Relaxed structures: P41212 Ti5Si4(001) on Pm-3m RbAu(110)

3 cells of Ti5Si4(001) on 6 of RbAu(110), with [100] along [1-11]; the film is strained by +4.9% and −1.1% in the plane and −0.8% along its normal. The learned potential PET-MAD placed the film on the substrate, for up to three pairs of terminations. DFT then relaxed up to 6 Å on each side of the interface, with the rest of the substrate held and the rest of the film rigid, and the same atoms of each slab alone.

The interface (48 Au, 48 Rb, 48 Si and 60 Ti atoms), relaxed in r2SCAN+rVV10:
204
Lattice="4.0465 5.7226 0 -16.186 11.4453 0 0 0 48" pbc="T T F"
Rb -4.05 2.87 7.159
Rb -0.003 2.87 7.159
Rb -12.143 8.593 7.159
Rb -8.096 8.593 7.159
Rb -4.05 8.593 7.159
Rb -12.143 14.315 7.159
Au -6.077 5.735 7.341
Au -2.031 5.735 7.341
Au 2.016 5.735 7.341
Au -14.17 11.458 7.341
Au -10.124 11.458 7.341
Au -6.077 11.458 7.341
Au -2.025 2.867 10.012
Au 2.021 2.867 10.012
Au -10.118 8.589 10.012
Au -6.072 8.589 10.012
Au -2.025 8.589 10.012
Au -10.118 14.312 10.012
Rb -0.003 0.004 10.092
Rb -8.096 5.726 10.092
Rb -4.05 5.726 10.092
Rb -0.003 5.726 10.092
Rb -12.143 11.449 10.092
Rb -8.096 11.449 10.092
Rb -4.047 2.861 12.896
Rb 0 2.861 12.896
Au -6.07 5.723 12.896
Au -2.023 5.723 12.896
Au 2.023 5.723 12.896
Rb -12.14 8.584 12.896
Rb -8.093 8.584 12.896
Rb -4.047 8.584 12.896
Au -14.163 11.445 12.896
Au -10.116 11.445 12.896
Au -6.07 11.445 12.896
Rb -12.139 14.307 12.896
Rb 0 0 15.758
Au -2.023 2.861 15.758
Au 2.023 2.861 15.758
Rb -8.093 5.723 15.758
Rb -4.046 5.723 15.758
Rb 0 5.723 15.758
Au -10.116 8.584 15.758
Au -6.07 8.584 15.758
Au -2.023 8.584 15.758
Rb -12.139 11.445 15.758
Rb -8.093 11.445 15.758
Au -10.116 14.307 15.758
Rb -4.047 2.861 18.619
Rb 0 2.861 18.619
Au -6.07 5.723 18.619
Au -2.023 5.723 18.619
Au 2.023 5.723 18.619
Rb -12.14 8.584 18.619
Rb -8.093 8.584 18.619
Rb -4.047 8.584 18.619
Au -14.163 11.445 18.619
Au -10.116 11.445 18.619
Au -6.07 11.445 18.619
Rb -12.139 14.307 18.619
Rb 0 0 21.48
Au -2.023 2.861 21.48
Au 2.023 2.861 21.48
Rb -8.093 5.723 21.48
Rb -4.046 5.723 21.48
Rb 0 5.723 21.48
Au -10.116 8.584 21.48
Au -6.07 8.584 21.48
Au -2.023 8.584 21.48
Rb -12.139 11.445 21.48
Rb -8.093 11.445 21.48
Au -10.116 14.307 21.48
Au -10.174 11.454 24.008
Au -14.115 11.444 24.165
Au -5.902 11.355 24.212
Au 2.232 5.943 24.328
Rb -8.023 8.472 24.331
Rb -0.035 8.592 24.344
Rb -8.071 14.264 24.273
Rb 0.145 3.094 24.413
Au -6.41 5.467 24.374
Rb -12.198 14.42 24.42
Rb -4.166 8.239 24.489
Au -1.842 5.552 25.783
Rb -8.242 11.268 26.589
Rb -11.92 11.521 26.785
Rb -15.661 11.675 27.138
Rb -4.854 5.221 27.443
Rb 1.047 6.792 27.45
Au -2.281 7.628 27.427
Rb -4.428 11.081 27.355
Au 1.798 3.369 27.8
Au -6.347 8.303 27.833
Au -0.944 4.034 27.865
Au -9.954 14.02 29.008
Au -10.794 9.041 29.166
Si -7.957 12.489 29.54
Si -2.614 8.618 29.573
Ti -12.831 13.568 29.581
Si 2.815 4.795 29.687
Ti -2.13 5.822 29.671
Ti -7.643 9.731 29.658
Si -12.604 10.839 29.883
Si -1.854 3.202 30.01
Si -7.214 7.085 30.045
Ti 0.544 3.934 30.423
Ti -4.868 7.82 30.435
Ti -10.235 11.584 30.41
Ti -10.981 16.24 30.436
Ti -0.227 8.685 30.465
Ti -5.577 12.517 30.47
Si -4.192 5.469 31.068
Si -14.876 13.061 31.069
Si -0.185 6.269 31.169
Si -5.627 10.109 31.184
Si -9.486 9.309 31.26
Si -11.041 13.877 31.317
Ti -6.944 4.911 31.471
Ti 2.496 6.801 31.513
Ti -12.377 8.767 31.652
Ti -2.429 7.506 31.939
Ti -7.825 11.365 31.959
Ti -13.226 15.123 31.99
Ti -1.965 4.508 32.402
Ti -12.743 12.083 32.426
Ti -7.334 8.303 32.451
Si -4.853 3.849 32.741
Si -15.621 11.458 32.729
Si -10.251 7.651 32.772
Si 0.814 4.957 32.902
Si -4.564 8.795 32.878
Si -9.967 12.582 32.932
Ti 0.744 2.514 33.432
Ti -4.648 6.356 33.452
Ti 0.033 7.316 33.52
Ti -10.046 10.169 33.505
Ti -5.355 11.126 33.538
Ti -10.75 14.938 33.564
Si -1.722 2.459 34.016
Si -7.113 6.268 34.027
Si -12.517 10.089 34.047
Si -2.246 6.346 34.239
Si -7.634 10.162 34.246
Si -13.039 13.95 34.251
Ti 2.748 5.388 34.58
Ti -2.655 9.195 34.592
Ti -8.051 13.023 34.606
Ti -3.63 4.083 34.996
Ti -9.026 7.898 34.996
Ti -14.421 11.713 34.996
Ti -0.56 4.643 35.389
Ti -5.955 8.458 35.389
Ti -11.35 12.273 35.389
Si -0.134 1.852 35.758
Si -5.529 5.667 35.758
Si -10.925 9.482 35.758
Si -0.969 7.501 35.964
Si -6.364 11.316 35.964
Si -11.76 15.131 35.964
Ti -2.59 1.897 36.438
Ti -7.986 5.713 36.438
Ti -13.381 9.528 36.438
Ti -3.299 6.599 36.536
Ti -8.694 10.414 36.536
Ti -14.089 14.229 36.536
Si 1.386 5.11 37.051
Si -4.01 8.925 37.051
Si -9.405 12.74 37.051
Si -2.415 4.296 37.257
Si -7.81 8.111 37.257
Si -13.206 11.927 37.257
Ti -5.229 3.817 37.596
Ti -10.625 7.632 37.596
Ti -16.02 11.447 37.596
Ti -0.293 3.044 38.024
Ti -5.688 6.859 38.024
Ti -11.083 10.674 38.024
Ti -0.721 6.157 38.466
Ti -6.116 9.972 38.466
Ti -11.511 13.787 38.466
Si 1.989 6.73 38.738
Si -3.406 10.546 38.738
Si -8.801 14.361 38.738
Si -3.536 5.609 38.902
Si -8.931 9.424 38.902
Si -14.327 13.239 38.902
Ti 2.008 4.268 39.456
Ti -3.388 8.083 39.456
Ti -8.783 11.898 39.456
Ti -2.663 3.279 39.613
Ti -8.059 7.095 39.613
Ti -13.454 10.91 39.613
Si -0.967 8.283 40.1
Si -6.362 12.098 40.1
Si -11.757 15.913 40.1
Ti -0.185 1.339 40.319
Ti -5.58 5.154 40.319
Ti -10.976 8.969 40.319
Si -0.349 4.132 40.412
Si -5.745 7.947 40.412
Si -11.14 11.762 40.412
Ti 0.728 6.449 40.878
Ti -4.667 10.264 40.878
Ti -10.062 14.079 40.878

The strained slab of P41212 Ti5Si4(001) alone (48 Si and 60 Ti atoms), relaxed in r2SCAN+rVV10:
108
Lattice="4.0465 5.7226 0 -16.186 11.4453 0 0 0 25.6" pbc="T T F"
Si 2.843 4.633 7.085
Si -2.553 8.448 7.085
Si -7.948 12.263 7.085
Ti -2.143 5.854 7.25
Ti -7.538 9.668 7.25
Ti -12.934 13.483 7.25
Si -1.8 3.3 7.561
Si -7.195 7.115 7.561
Si -12.591 10.931 7.561
Ti 0.581 3.962 8.023
Ti -4.815 7.777 8.023
Ti -0.201 8.663 7.957
Ti -10.21 11.592 8.023
Ti -5.596 12.478 7.957
Ti -10.992 16.294 7.957
Si -4.169 5.439 8.653
Si -9.564 9.254 8.653
Si -14.96 13.069 8.653
Si -0.176 6.275 8.754
Si -5.571 10.09 8.754
Si -10.966 13.905 8.754
Ti 2.501 6.774 9.002
Ti -2.894 10.589 9.002
Ti -8.29 14.404 9.002
Ti -2.417 7.484 9.539
Ti -7.813 11.299 9.539
Ti -13.208 15.114 9.539
Ti -1.93 4.515 10.017
Ti -7.326 8.33 10.017
Ti -12.721 12.145 10.017
Si -4.842 3.823 10.284
Si -10.238 7.638 10.284
Si -15.633 11.454 10.284
Si 0.838 4.963 10.456
Si -4.558 8.778 10.456
Si -9.953 12.593 10.456
Ti 0.76 2.523 11.018
Ti -4.635 6.338 11.018
Ti -10.03 10.153 11.018
Ti 0.048 7.307 11.098
Ti -5.348 11.122 11.098
Ti -10.743 14.937 11.098
Si -1.707 2.437 11.56
Si -7.102 6.252 11.56
Si -12.498 10.068 11.56
Si -2.235 6.338 11.809
Si -7.631 10.153 11.809
Si -13.026 13.969 11.809
Ti 2.754 5.371 12.148
Ti -2.642 9.186 12.148
Ti -8.037 13.001 12.148
Ti -3.619 4.073 12.546
Ti -9.015 7.888 12.546
Ti -14.41 11.703 12.546
Ti -0.549 4.633 12.939
Ti -5.944 8.449 12.939
Ti -11.339 12.264 12.939
Si -0.123 1.842 13.308
Si -5.519 5.657 13.308
Si -10.914 9.472 13.308
Si -0.958 7.492 13.514
Si -6.353 11.307 13.514
Si -11.749 15.122 13.514
Ti -2.579 1.888 13.988
Ti -7.975 5.703 13.988
Ti -13.37 9.518 13.988
Ti -3.288 6.589 14.086
Ti -8.683 10.404 14.086
Ti -14.078 14.219 14.086
Si 1.397 5.1 14.601
Si -3.998 8.915 14.601
Si -9.394 12.73 14.601
Si -2.404 4.287 14.807
Si -7.799 8.102 14.807
Si -13.195 11.917 14.807
Ti -5.218 3.807 15.146
Ti -10.614 7.622 15.146
Ti -16.009 11.437 15.146
Ti -0.282 3.034 15.574
Ti -5.677 6.849 15.574
Ti -11.072 10.665 15.574
Ti -0.709 6.147 16.016
Ti -6.105 9.962 16.016
Ti -11.5 13.777 16.016
Si 2.001 6.721 16.288
Si -3.395 10.536 16.288
Si -8.79 14.351 16.288
Si -3.525 5.6 16.452
Si -8.921 9.415 16.452
Si -14.316 13.23 16.452
Ti 2.019 4.258 17.006
Ti -3.377 8.073 17.006
Ti -8.772 11.888 17.006
Ti -2.652 3.27 17.163
Ti -8.048 7.085 17.163
Ti -13.443 10.9 17.163
Si -0.956 8.274 17.65
Si -6.351 12.089 17.65
Si -11.746 15.904 17.65
Ti -0.174 1.329 17.869
Ti -5.569 5.144 17.869
Ti -10.965 8.959 17.869
Si -0.338 4.122 17.962
Si -5.734 7.937 17.962
Si -11.129 11.752 17.962
Ti 0.739 6.439 18.428
Ti -4.656 10.255 18.428
Ti -10.052 14.07 18.428

The interface (48 Au, 48 Rb, 48 Si and 60 Ti atoms), relaxed in r2SCAN+rVV10:
204
Lattice="4.0465 5.7226 0 -16.186 11.4453 0 0 0 48" pbc="T T F"
Rb -4.05 2.87 7.264
Rb -0.003 2.87 7.264
Rb -12.143 8.593 7.264
Rb -8.096 8.593 7.264
Rb -4.05 8.593 7.264
Rb -12.143 14.315 7.264
Au -6.077 5.735 7.446
Au -2.031 5.735 7.446
Au 2.016 5.735 7.446
Au -14.17 11.458 7.446
Au -10.124 11.458 7.446
Au -6.077 11.458 7.446
Au -2.025 2.867 10.117
Au 2.021 2.867 10.117
Au -10.118 8.589 10.117
Au -6.072 8.589 10.117
Au -2.025 8.589 10.117
Au -10.118 14.312 10.117
Rb -0.003 0.004 10.197
Rb -8.096 5.726 10.197
Rb -4.05 5.726 10.197
Rb -0.003 5.726 10.197
Rb -12.143 11.449 10.197
Rb -8.096 11.449 10.197
Rb -4.047 2.861 13.001
Rb 0 2.861 13.001
Au -6.07 5.723 13.001
Au -2.023 5.723 13.001
Au 2.023 5.723 13.001
Rb -12.14 8.584 13.001
Rb -8.093 8.584 13.001
Rb -4.047 8.584 13.001
Au -14.163 11.445 13.001
Au -10.116 11.445 13.001
Au -6.07 11.445 13.001
Rb -12.139 14.307 13.001
Rb 0 0 15.863
Au -2.023 2.861 15.863
Au 2.023 2.861 15.863
Rb -8.093 5.723 15.863
Rb -4.046 5.723 15.863
Rb 0 5.723 15.863
Au -10.116 8.584 15.863
Au -6.07 8.584 15.863
Au -2.023 8.584 15.863
Rb -12.139 11.445 15.863
Rb -8.093 11.445 15.863
Au -10.116 14.307 15.863
Rb -4.047 2.861 18.724
Rb 0 2.861 18.724
Au -6.07 5.723 18.724
Au -2.023 5.723 18.724
Au 2.023 5.723 18.724
Rb -12.14 8.584 18.724
Rb -8.093 8.584 18.724
Rb -4.047 8.584 18.724
Au -14.163 11.445 18.724
Au -10.116 11.445 18.724
Au -6.07 11.445 18.724
Rb -12.139 14.307 18.724
Rb 0 0 21.585
Au -2.023 2.861 21.585
Au 2.023 2.861 21.585
Rb -8.093 5.723 21.585
Rb -4.046 5.723 21.585
Rb 0 5.723 21.585
Au -10.116 8.584 21.585
Au -6.07 8.584 21.585
Au -2.023 8.584 21.585
Rb -12.139 11.445 21.585
Rb -8.093 11.445 21.585
Au -10.116 14.307 21.585
Au 2.225 6.139 24.236
Rb -8.335 8.554 24.255
Au -5.978 11.226 24.345
Rb -4.088 3.092 24.403
Rb -4.095 8.388 24.398
Au -10.581 11.306 24.402
Au -6.363 5.804 24.516
Au -13.582 11.367 24.463
Rb -8.155 13.962 24.452
Rb 0.248 3.202 24.609
Rb -12.035 14.408 24.788
Au -1.865 5.912 25.308
Rb -8.342 11.143 26.848
Rb -15.535 11.646 27.015
Au -6.845 8.146 27.072
Rb 1.125 6.648 27.247
Rb -4.212 10.633 27.25
Rb -4.703 5.692 27.442
Au -1.978 7.614 27.549
Rb -11.801 10.504 27.539
Au -9.887 7.753 27.892
Au -10.04 13.764 28.066
Au 1.937 3.394 28.333
Ti -1.534 5.589 29.419
Ti -12.316 13.369 29.368
Au -1.012 2.771 29.55
Ti -6.829 9.25 29.464
Si -3.313 3.733 29.914
Si -8.593 7.513 30.017
Ti -1.924 8.616 29.995
Si -13.943 11.41 30.029
Ti -7.327 12.588 29.98
Ti -12.677 16.375 30.058
Si 0.745 4.594 30.273
Si -4.562 8.33 30.312
Si -9.97 12.156 30.28
Ti -10.067 14.665 30.744
Ti 0.725 7.02 30.793
Ti -4.689 10.794 30.821
Ti 1.431 2.209 30.891
Ti -3.942 5.991 30.946
Ti -9.347 9.826 30.891
Si -6.248 5.021 31.447
Si -0.841 1.231 31.535
Si -11.634 8.908 31.454
Si -7.053 10.659 31.593
Si -12.422 14.476 31.632
Si -1.632 6.813 31.652
Ti -6.628 7.908 31.927
Ti -11.996 11.736 31.912
Ti -1.246 4.163 32.059
Ti -9.755 7.264 32.333
Ti -15.125 11.1 32.342
Ti -4.338 3.457 32.351
Ti 2.058 4.771 32.767
Ti -3.312 8.586 32.811
Ti -8.714 12.416 32.772
Si -2.444 1.903 33.145
Si -7.843 5.695 33.125
Si -13.232 9.521 33.119
Si -8.344 9.548 33.31
Si -13.73 13.372 33.319
Si -2.959 5.755 33.357
Ti -5.391 5.631 33.83
Ti -10.777 9.449 33.833
Ti 0.026 1.829 33.855
Ti -0.614 6.645 33.942
Ti -6.017 10.456 33.92
Ti -11.393 14.275 33.922
Si 0.097 4.322 34.439
Si -5.314 8.13 34.422
Si -10.702 11.943 34.417
Si -1.469 8.942 34.624
Si -6.868 12.753 34.615
Si -12.264 16.568 34.614
Ti -2.726 3.756 35
Ti -8.121 7.571 35
Ti -13.517 11.386 35
Ti 1.783 6.391 35.393
Ti -3.612 10.206 35.393
Ti -9.008 14.021 35.393
Ti 2.235 3.295 35.774
Ti -3.16 7.11 35.774
Ti -8.556 10.925 35.774
Si -0.592 2.712 36.129
Si -5.988 6.528 36.129
Si -11.383 10.343 36.129
Si -0.386 7.645 36.345
Si -5.781 11.46 36.345
Si -11.177 15.275 36.345
Ti -0.422 5.209 36.84
Ti -5.817 9.024 36.84
Ti -11.212 12.839 36.84
Ti 0.232 0.465 36.91
Ti -5.164 4.28 36.91
Ti -10.559 8.095 36.91
Si -2.89 5.151 37.465
Si -8.286 8.966 37.465
Si -13.681 12.781 37.465
Si 1.971 5.147 37.632
Si -3.425 8.962 37.632
Si -8.82 12.777 37.632
Ti -2.416 2.353 37.937
Ti -7.811 6.168 37.937
Ti -13.206 9.983 37.937
Ti 0.593 2.935 38.371
Ti -4.802 6.75 38.371
Ti -10.198 10.565 38.371
Ti -1.73 7.342 38.894
Ti -7.125 11.158 38.894
Ti -12.521 14.973 38.894
Si -1.303 4.616 39.175
Si -6.699 8.431 39.175
Si -12.094 12.246 39.175
Si -0.758 0.592 39.259
Si -6.154 4.407 39.259
Si -11.549 8.223 39.259
Ti -3.739 4.547 39.88
Ti 0.947 5.415 39.944
Ti -9.134 8.362 39.88
Ti -4.448 9.23 39.944
Ti -14.529 12.177 39.88
Ti -9.843 13.046 39.944
Si 0.444 7.823 40.355
Si -4.951 11.639 40.355
Si -10.347 15.454 40.355
Ti -1.079 2.623 40.659
Ti -6.474 6.438 40.659
Ti -11.87 10.253 40.659
Si 1.512 3.103 40.771
Si -3.883 6.918 40.771
Si -9.278 10.733 40.771

The strained slab of P41212 Ti5Si4(001) alone (48 Si and 60 Ti atoms), relaxed in r2SCAN+rVV10:
108
Lattice="4.0465 5.7226 0 -16.186 11.4453 0 0 0 25.6" pbc="T T F"
Ti -1.491 5.525 7.147
Ti -6.886 9.34 7.147
Ti -12.282 13.156 7.147
Si -3.303 3.764 7.586
Si -8.699 7.579 7.586
Si -14.094 11.394 7.587
Ti 3.454 4.913 7.753
Ti -1.941 8.729 7.753
Ti -7.337 12.544 7.753
Si 0.827 4.579 7.9
Si -4.569 8.394 7.9
Si -9.964 12.21 7.899
Ti 0.714 7.058 8.424
Ti -4.681 10.873 8.424
Ti -10.077 14.688 8.424
Ti 1.427 2.238 8.566
Ti -3.969 6.053 8.566
Ti -9.364 9.868 8.566
Si -0.859 1.277 9.141
Si -6.254 5.092 9.142
Si -11.649 8.907 9.142
Si -1.634 6.818 9.293
Si -7.029 10.633 9.293
Si -12.425 14.448 9.293
Ti -1.263 4.102 9.543
Ti -6.658 7.917 9.544
Ti -12.053 11.732 9.543
Ti -4.362 3.463 10.003
Ti -9.758 7.279 10.003
Ti -15.153 11.094 10.003
Ti 2.09 4.771 10.448
Ti -3.306 8.586 10.448
Ti -8.701 12.402 10.448
Si -2.461 1.89 10.786
Si -7.856 5.705 10.786
Si -13.252 9.521 10.787
Si -2.958 5.735 10.982
Si -8.353 9.55 10.982
Si -13.748 13.365 10.982
Ti 0.006 1.817 11.504
Ti -5.389 5.632 11.504
Ti -10.785 9.447 11.504
Ti -0.623 6.638 11.599
Ti -6.018 10.453 11.599
Ti -11.414 14.268 11.599
Si 0.083 4.312 12.076
Si -5.313 8.127 12.076
Si -10.708 11.942 12.076
Si -1.477 8.936 12.283
Si -6.872 12.751 12.283
Si -12.268 16.567 12.283
Ti -2.736 3.753 12.66
Ti -8.131 7.568 12.66
Ti -13.526 11.383 12.66
Ti 1.774 6.388 13.053
Ti -3.622 10.203 13.053
Ti -9.017 14.018 13.053
Ti 2.225 3.292 13.434
Ti -3.17 7.107 13.434
Ti -8.565 10.922 13.434
Si -0.602 2.709 13.789
Si -5.997 6.524 13.789
Si -11.392 10.339 13.789
Si -0.395 7.642 14.005
Si -5.791 11.457 14.005
Si -11.186 15.272 14.005
Ti -0.431 5.206 14.499
Ti -5.826 9.021 14.499
Ti -11.222 12.836 14.499
Ti 0.222 0.462 14.569
Ti -5.173 4.277 14.569
Ti -10.569 8.092 14.569
Si -2.9 5.148 15.125
Si -8.295 8.963 15.125
Si -13.691 12.778 15.125
Si 1.961 5.144 15.292
Si -3.434 8.959 15.292
Si -8.829 12.774 15.292
Ti -2.425 2.349 15.597
Ti -7.82 6.165 15.597
Ti -13.216 9.98 15.597
Ti 0.583 2.932 16.03
Ti -4.812 6.747 16.03
Ti -10.207 10.562 16.03
Ti -1.739 7.339 16.554
Ti -7.135 11.154 16.554
Ti -12.53 14.97 16.554
Si -1.313 4.613 16.834
Si -6.708 8.428 16.834
Si -12.103 12.243 16.834
Si -0.768 0.589 16.919
Si -6.163 4.404 16.919
Si -11.558 8.219 16.919
Ti -3.748 4.543 17.54
Ti -9.144 8.359 17.54
Ti -14.539 12.174 17.54
Ti 0.938 5.412 17.604
Ti -4.458 9.227 17.604
Ti -9.853 13.042 17.604
Si 0.435 7.82 18.015
Si -4.961 11.635 18.015
Si -10.356 15.45 18.015
Ti -1.088 2.62 18.318
Ti -6.484 6.435 18.318
Ti -11.879 10.25 18.318
Si 1.503 3.1 18.431
Si -3.893 6.915 18.431
Si -9.288 10.73 18.431

The interface (48 Au, 48 Rb, 48 Si and 60 Ti atoms), relaxed in r2SCAN+rVV10:
204
Lattice="4.0465 5.7226 0 -16.186 11.4453 0 0 0 48" pbc="T T F"
Rb -4.05 2.87 7.289
Rb -0.003 2.87 7.289
Rb -12.143 8.593 7.289
Rb -8.096 8.593 7.289
Rb -4.05 8.593 7.289
Rb -12.143 14.315 7.289
Au -6.077 5.735 7.471
Au -2.031 5.735 7.471
Au 2.016 5.735 7.471
Au -14.17 11.458 7.471
Au -10.124 11.458 7.471
Au -6.077 11.458 7.471
Au -2.025 2.867 10.142
Au 2.021 2.867 10.142
Au -10.118 8.589 10.142
Au -6.072 8.589 10.142
Au -2.025 8.589 10.142
Au -10.118 14.312 10.142
Rb -0.003 0.004 10.222
Rb -8.096 5.726 10.222
Rb -4.05 5.726 10.222
Rb -0.003 5.726 10.222
Rb -12.143 11.449 10.222
Rb -8.096 11.449 10.222
Rb -4.047 2.861 13.026
Rb 0 2.861 13.026
Au -6.07 5.723 13.026
Au -2.023 5.723 13.026
Au 2.023 5.723 13.026
Rb -12.14 8.584 13.026
Rb -8.093 8.584 13.026
Rb -4.047 8.584 13.026
Au -14.163 11.445 13.026
Au -10.116 11.445 13.026
Au -6.07 11.445 13.026
Rb -12.139 14.307 13.026
Rb 0 0 15.888
Au -2.023 2.861 15.888
Au 2.023 2.861 15.888
Rb -8.093 5.723 15.888
Rb -4.046 5.723 15.888
Rb 0 5.723 15.888
Au -10.116 8.584 15.888
Au -6.07 8.584 15.888
Au -2.023 8.584 15.888
Rb -12.139 11.445 15.888
Rb -8.093 11.445 15.888
Au -10.116 14.307 15.888
Rb -4.047 2.861 18.749
Rb 0 2.861 18.749
Au -6.07 5.723 18.749
Au -2.023 5.723 18.749
Au 2.023 5.723 18.749
Rb -12.14 8.584 18.749
Rb -8.093 8.584 18.749
Rb -4.047 8.584 18.749
Au -14.163 11.445 18.749
Au -10.116 11.445 18.749
Au -6.07 11.445 18.749
Rb -12.139 14.307 18.749
Rb 0 0 21.61
Au -2.023 2.861 21.61
Au 2.023 2.861 21.61
Rb -8.093 5.723 21.61
Rb -4.046 5.723 21.61
Rb 0 5.723 21.61
Au -10.116 8.584 21.61
Au -6.07 8.584 21.61
Au -2.023 8.584 21.61
Rb -12.139 11.445 21.61
Rb -8.093 11.445 21.61
Au -10.116 14.307 21.61
Rb -12.081 14.431 24.083
Rb -4.021 8.572 24.326
Au -6.295 11.309 24.317
Au -14.039 11.584 24.286
Au 2.1 5.744 24.381
Rb -0.025 8.501 24.401
Au -10.087 11.563 24.369
Rb -8.112 8.338 24.539
Rb 0.049 2.918 24.726
Rb -12.055 8.693 24.828
Au -2.117 5.486 24.953
Au -5.77 5.62 25.217
Rb -11.846 16.684 26.888
Rb -12.124 12.678 26.979
Rb -4.669 10.964 27.168
Au -2.22 3.82 27.349
Rb 0.357 6.278 27.348
Rb -8.371 11.224 27.262
Au -5.085 4.272 27.602
Rb -3.351 7.049 27.619
Au -10.081 8.495 27.881
Au -6.77 8.201 27.976
Au -9.667 14.19 28.834
Au 1.667 3.229 28.868
Si -0.958 2.249 29.011
Si -11.78 10.128 29.109
Si -6.317 6.042 29.206
Ti -3.213 3.845 29.823
Ti 3.197 5.363 29.846
Ti -8.514 7.737 29.9
Ti -1.992 9.229 29.901
Ti -13.918 11.534 29.944
Ti -7.469 13.136 29.893
Ti -5.486 8.241 30.522
Ti -10.792 12.195 30.47
Ti -0.091 4.445 30.581
Si -0.358 7.416 30.582
Si -5.772 11.346 30.579
Si -11.176 15.144 30.579
Si 0.49 1.771 30.903
Si -10.277 9.56 30.925
Si -4.846 5.659 30.977
Ti -2.002 1.734 31.446
Ti -2.552 6.491 31.376
Ti -7.957 10.338 31.361
Ti -13.39 14.149 31.366
Ti -7.397 5.552 31.477
Ti -12.761 9.393 31.526
Si -3.43 8.813 32.009
Si 1.958 5.018 32.065
Si -8.809 12.657 32.056
Si -2.006 4.184 32.155
Si -7.355 8.033 32.18
Si -12.709 11.857 32.176
Ti -10.118 7.506 32.549
Ti -4.75 3.601 32.555
Ti -15.496 11.269 32.582
Ti -0.22 6.217 32.912
Ti -5.603 10.05 32.886
Ti -10.99 13.88 32.905
Ti 0.236 3.172 33.32
Ti -5.148 7.008 33.346
Ti -10.537 10.828 33.369
Si -2.334 7.507 33.716
Si -7.712 11.34 33.713
Si -13.111 15.148 33.718
Si -2.583 2.589 33.886
Si -7.977 6.421 33.895
Si -13.354 10.248 33.913
Ti 2.18 5.996 34.433
Ti -3.216 9.811 34.419
Ti -8.609 13.635 34.438
Ti -2.506 5.088 34.475
Ti -7.898 8.921 34.479
Ti -13.295 12.738 34.479
Si 0.462 1.175 35.011
Si -4.934 4.99 35.011
Si -10.329 8.805 35.011
Si -0.046 5.049 35.201
Si -5.441 8.864 35.201
Si -10.837 12.679 35.201
Ti -0.482 7.875 35.575
Ti -5.877 11.69 35.575
Ti -11.272 15.505 35.575
Ti 1.853 3.47 35.964
Ti -3.542 7.285 35.964
Ti -8.938 11.1 35.964
Ti -1.23 2.851 36.357
Ti -6.625 6.666 36.357
Ti -12.02 10.481 36.357
Si 3.211 5.742 36.722
Si -2.184 9.557 36.722
Si -7.58 13.373 36.722
Si -1.648 5.641 36.889
Si -7.043 9.456 36.889
Si -12.439 13.271 36.889
Ti -3.941 4.796 37.432
Ti -9.336 8.612 37.432
Ti -14.731 12.427 37.432
Ti 0.827 5.73 37.521
Ti -4.568 9.546 37.521
Ti -9.964 13.361 37.521
Si -3.163 2.454 38.053
Si -8.558 6.269 38.053
Si -13.954 10.084 38.053
Si 0.618 3.229 38.22
Si -4.777 7.044 38.22
Si -10.172 10.86 38.22
Ti -1.891 7.673 38.462
Ti -7.287 11.488 38.462
Ti -12.682 15.303 38.462
Ti -1.027 1.233 39.015
Ti -6.423 5.048 39.015
Ti -11.818 8.863 39.015
Ti -1.54 4.305 39.258
Ti -6.935 8.12 39.258
Ti -12.331 11.936 39.258
Si -4.288 3.704 39.809
Si -9.684 7.519 39.809
Si -15.079 11.334 39.809
Si 1.414 4.803 39.907
Si -3.981 8.618 39.907
Si -9.377 12.433 39.907
Ti 0.537 7.079 40.379
Ti -4.858 10.894 40.379
Ti -10.254 14.709 40.379
Ti 1.248 2.285 40.453
Ti -4.147 6.1 40.453
Ti -9.543 9.915 40.453
Si -1.77 6.408 40.748
Si -7.166 10.223 40.748
Si -12.561 14.038 40.748
